Relaxed point defects in PtSi64 (R-3m)

Each is one defect in a periodic cell, named by the atoms that it adds and removes. Nearby atoms may have rearranged, and its site needn't be the most stable one. Unless it was free, the lattice is the bulk crystal's, which may come from another functional.

One interstitial Pd atom (PdPtSi64, charge +2), relaxed in r2SCAN:
66
Lattice="7.7282 4.4619 6.3065 -7.7282 4.4619 6.3065 0 -8.9238 6.3065" pbc="T T T"
Pt 0 -0.001 0.001
Si 0.02 -2.269 2.775
Si -1.955 1.15 2.773
Si 1.961 1.131 2.791
Si -0.003 -0.002 3.465
Si 0.026 0.014 5.821
Si 5.7 3.293 5.847
Si -0.089 -6.537 5.865
Si -1.835 -3.462 5.891
Si 1.974 -3.321 5.929
Si 3.86 0.025 5.938
Si -3.917 0.141 5.889
Si -5.703 3.191 5.867
Si 1.952 3.332 5.937
Si -1.888 3.368 5.93
Pd -3.868 -2.232 6.365
Si -1.827 -1.057 6.743
Si 1.922 -1.096 6.677
Si 0.015 2.21 6.677
Si 0.103 -4.407 6.824
Si 3.852 2.224 6.802
Si -3.762 2.288 6.824
Si 3.853 -4.486 9.014
Si 1.913 -1.114 9.024
Si 5.797 -1.113 9.019
Si -0.008 2.211 9.025
Si -1.957 5.578 9.015
Si 1.935 5.576 9.02
Si -3.845 -4.506 9.062
Si -5.824 -1.079 9.06
Si -1.906 -1.101 9.087
Si 0.014 -4.46 9.162
Si -3.854 2.241 9.162
Si 3.881 2.238 9.159
Si 3.859 -2.242 9.749
Si -0.011 4.459 9.749
Si -3.876 -2.239 9.753
Si 1.913 1.102 9.827
Si -1.929 -5.576 9.898
Si 1.96 -5.577 9.897
Si 0.013 -2.213 9.89
Si -5.791 1.114 9.898
Si -1.909 1.115 9.891
Si 5.827 1.081 9.855
Si -3.848 4.485 9.898
Si 3.851 4.503 9.853
Si 3.765 -2.297 12.086
Si -3.848 -2.224 12.111
Si -0.107 4.41 12.087
Si -0.009 -2.209 12.238
Si -1.917 1.096 12.239
Si 1.84 1.059 12.17
Si 1.891 -3.37 12.988
Si -1.947 -3.331 12.975
Si 5.708 -3.189 13.047
Si 3.926 -0.153 13.025
Si -3.857 -0.024 12.974
Si -1.973 3.321 12.987
Si 1.83 3.474 13.023
Si 0.096 6.536 13.05
Si -5.697 -3.293 13.065
Si -0.016 -0.011 13.089
Si 0.007 0.003 15.446
Si -1.956 -1.13 16.122
Si 1.958 -1.149 16.142
Si -0.015 2.268 16.14

One interstitial Pd atom (PdPtSi64), loosely relaxed in r2SCAN:
66
Lattice="7.7282 4.4619 6.3065 -7.7282 4.4619 6.3065 0 -8.9238 6.3065" pbc="T T T"
Si 0.007 -2.253 2.759
Si -1.978 1.068 2.787
Si 1.964 1.123 2.778
Si 0.006 -0.006 3.506
Si 5.696 3.153 5.829
Si 0.187 -6.497 5.858
Si -1.925 -3.296 5.917
Si 2.001 -3.301 5.871
Si -3.867 -0.006 5.947
Si -0.001 0.002 5.873
Si 3.869 -0.013 5.933
Si -5.686 3.319 5.893
Si -1.931 3.34 5.869
Si 1.938 3.356 5.927
Si -1.926 -1.093 6.718
Si 1.928 -1.099 6.678
Si -3.82 2.211 6.736
Si -0.003 2.228 6.659
Si 0.11 -4.307 6.767
Si 3.808 2.185 6.756
Pd -1.892 -5.649 6.946
Si 3.864 -4.469 9.035
Si -3.878 -4.444 9.03
Si -5.784 -1.103 9.017
Si 1.935 -1.118 9.039
Si -0.004 2.232 9.022
Si -1.939 5.552 9.006
Si 0.043 -4.435 9.121
Si -1.914 -1.105 9.077
Si 5.813 -1.106 9.065
Si -3.846 2.24 9.09
Si 3.875 2.232 9.108
Si 1.944 5.577 9.062
Si -1.935 -5.589 9.807
Si -3.863 -2.221 9.816
Si 3.87 -2.236 9.807
Si -5.786 1.111 9.831
Si 1.917 1.113 9.818
Si -0.004 4.461 9.806
Si 1.957 -5.581 9.879
Si 0.011 -2.209 9.889
Si -1.918 1.121 9.87
Si 5.808 1.113 9.873
Si -3.852 4.464 9.881
Si 3.837 4.453 9.912
Si 3.78 -2.204 12.149
Si -3.815 -2.209 12.167
Si -0.001 -2.217 12.245
Si -1.913 1.119 12.235
Si 1.868 1.148 12.174
Si 0.001 4.443 12.164
Pt 7.631 -4.367 12.451
Si -1.926 -3.362 12.959
Si -5.668 -3.315 13.044
Si 1.917 -3.342 13.014
Si -3.849 0.004 12.986
Si -0.004 0.002 13.047
Si 3.757 0.07 12.97
Si -1.923 3.349 13.011
Si 1.919 3.355 12.979
Si 0.012 6.606 13.024
Si 5.482 -3.565 13.082
Si 0.004 0.008 15.418
Si -1.956 -1.159 16.097
Si 0.03 2.27 16.14
Si 1.957 -1.125 16.153

One interstitial Pd atom (PdPtSi64, charge +1, atomic moments summing to 0.5 μB), loosely relaxed in r2SCAN:
66
Lattice="7.7282 4.4619 6.3065 -7.7282 4.4619 6.3065 0 -8.9238 6.3065" pbc="T T T"
Si 0.014 -2.257 2.772
Si -1.967 1.07 2.804
Si 1.954 1.124 2.79
Si 0.008 -0.012 3.521
Si 0.115 -6.531 5.848
Si 5.705 3.162 5.81
Si -1.946 -3.275 5.901
Si 2.001 -3.302 5.872
Si -3.874 0.003 5.94
Si 0.002 0.004 5.881
Si 3.866 -0.007 5.929
Si -5.687 3.265 5.872
Si -1.915 3.344 5.866
Si 1.943 3.358 5.927
Si -1.92 -1.079 6.732
Si 1.927 -1.099 6.683
Si 0.005 2.228 6.662
Si 0.117 -4.307 6.786
Si -3.794 2.227 6.753
Si 3.819 2.194 6.759
Pd -1.907 -5.603 6.866
Si 3.857 -4.467 9.033
Si -3.879 -4.439 9.038
Si -5.788 -1.104 9.026
Si 1.932 -1.118 9.04
Si -0.008 2.231 9.021
Si -1.943 5.551 9.004
Si 0.043 -4.435 9.132
Si -1.92 -1.105 9.086
Si 5.805 -1.105 9.059
Si -3.846 2.241 9.102
Si 3.875 2.236 9.107
Si 1.943 5.571 9.057
Si -1.935 -5.583 9.806
Si -3.868 -2.219 9.822
Si 3.869 -2.235 9.807
Si -5.782 1.108 9.836
Si 1.919 1.115 9.81
Si -0.005 4.462 9.8
Si 1.961 -5.577 9.886
Si 0.012 -2.204 9.892
Si -1.915 1.121 9.876
Si 5.806 1.115 9.863
Si -3.852 4.469 9.88
Si 3.839 4.455 9.906
Si 3.784 -2.224 12.146
Si -3.826 -2.219 12.168
Si -0.003 -2.214 12.243
Si -1.922 1.116 12.236
Si 1.849 1.146 12.161
Si -0.02 4.42 12.152
Si -1.927 -3.362 12.961
Si 1.913 -3.342 13.015
Si -3.854 -0.005 12.989
Si -0.012 0.003 13.044
Si 3.748 0.095 12.985
Si -1.937 3.343 13.01
Si 1.924 3.358 12.988
Si 0.062 6.574 13.043
Si 5.564 -3.514 13.093
Si -5.697 -3.287 13.062
Si 0.005 0.005 15.41
Si -1.955 -1.152 16.085
Si 1.957 -1.133 16.138
Si 0.02 2.267 16.128
Pt -0.054 0.026 18.762
